Relaxed point defects in GaCo7HfLu3 (R3m)

Each is one defect in a periodic cell, named by the atoms that it adds and removes. Nearby atoms may have rearranged, and its site needn't be the most stable one. Unless it was free, the lattice is the bulk crystal's, which may come from another functional.

One interstitial H atom (Co21Ga3HHf3Lu9, net moment 24.4 μB), relaxed in r2SCAN with the lattice free:
37
Lattice="0 8.62 -0.0022 -7.4679 -12.93 0.0032 0 -11.4954 8.322" pbc="T T T"
Lu -4.979 -2.877 0.553
Lu -0.001 5.743 0.551
Lu -2.49 1.432 0.695
Co -6.207 -13.659 2.121
Co -7.461 -11.488 2.132
Co -6.241 -9.349 2.12
Co -3.734 -9.35 2.122
Co -4.987 -7.178 2.131
Co -3.744 -5.032 2.131
Co -1.236 -5.032 2.131
Co -2.49 -2.86 2.111
Co -1.246 -0.73 2.12
Lu -4.971 -11.49 3.62
Lu -0.008 -2.87 3.618
Lu -2.49 -7.198 3.685
Co -4.977 -14.37 4.209
Co -2.49 -10.059 4.175
Co -0.002 -5.75 4.207
Hf -7.44 -12.928 4.714
Hf -5.007 -8.618 4.713
Hf -2.49 -4.317 4.708
Co -3.77 -10.797 6.123
Co -2.49 -8.588 6.134
Co -1.209 -2.177 6.121
Co -7.466 -17.254 6.158
Co -6.213 -15.089 6.158
Co -4.981 -12.944 6.157
Co -6.234 -10.779 6.157
Co -3.742 -6.462 6.166
Co -1.238 -6.462 6.166
H -2.49 -10.068 6.931
Lu -4.969 -17.253 7.691
Lu -2.49 -12.922 7.686
Lu -0.01 -8.633 7.689
Ga -7.466 -15.81 8.265
Ga -4.982 -11.5 8.264
Ga -2.49 -7.187 8.269
